Relaxed crystal structures

Y3CuO6 (Ia-3), relaxed in r2SCAN:
{"group": "Ia-3", "cell": {"a": 10.311}, "sites": [["Cu", "8b", 0.25, 0.25, 0.25], ["Y", "24d", 0.9629, 0, 0.25], ["O", "48e", 0.3837, 0.1605, 0.3763]]}

Y3GaO6 (Ia-3), no spin, relaxed in r2SCAN:
{"group": "Ia-3", "cell": {"a": 10.291}, "sites": [["Ga", "8b", 0.25, 0.25, 0.25], ["Y", "24d", 0.963, 0, 0.25], ["O", "48e", 0.3824, 0.1629, 0.3757]]}

Y3GaO6 (P-1), no spin, relaxed in r2SCAN:
{"group": "P-1", "cell": {"a": 3.506, "b": 5.491, "c": 6.986, "alpha": 90.08, "beta": 102.7, "gamma": 91.33}, "sites": [["Y", "1a", 0, 0, 0], ["Y", "2i", 0.3922, 0.469, 0.7334], ["Ga", "1b", 0, 0, 0.5], ["O", "2i", 0.1251, 0.814, 0.2982], ["O", "2i", 0.1617, 0.3005, 0.3931], ["O", "2i", 0.4784, 0.7416, 0.9736]]}
